Relaxed crystal structures

RuS2 (Pa-3), relaxed in HSE06+D3:
{"group": "Pa-3", "cell": {"a": 5.542}, "sites": [["Ru", "4a", 0, 0, 0], ["S", "8c", 0.3896, 0.3896, 0.3896]]}

RuGe (P213), relaxed in HSE06+D3:
{"group": "P2_13", "cell": {"a": 4.766}, "sites": [["Ru", "4a", 0.369, 0.369, 0.369], ["Ge", "4a", 0.6621, 0.6621, 0.6621]]}

GeAs (C2/m), relaxed in HSE06+D3:
{"group": "C2/m", "cell": {"a": 15.079, "b": 3.779, "c": 9.295, "beta": 99.14}, "sites": [["Ge", "4i", 0.0691, 0, 0.0888], ["Ge", "4i", 0.2519, 0, 0.7159], ["Ge", "4i", 0.3735, 0, 0.5738], ["As", "4i", 0.0302, 0, 0.3369], ["As", "4i", 0.3516, 0, 0.3084], ["As", "4i", 0.3367, 0, 0.9616]]}
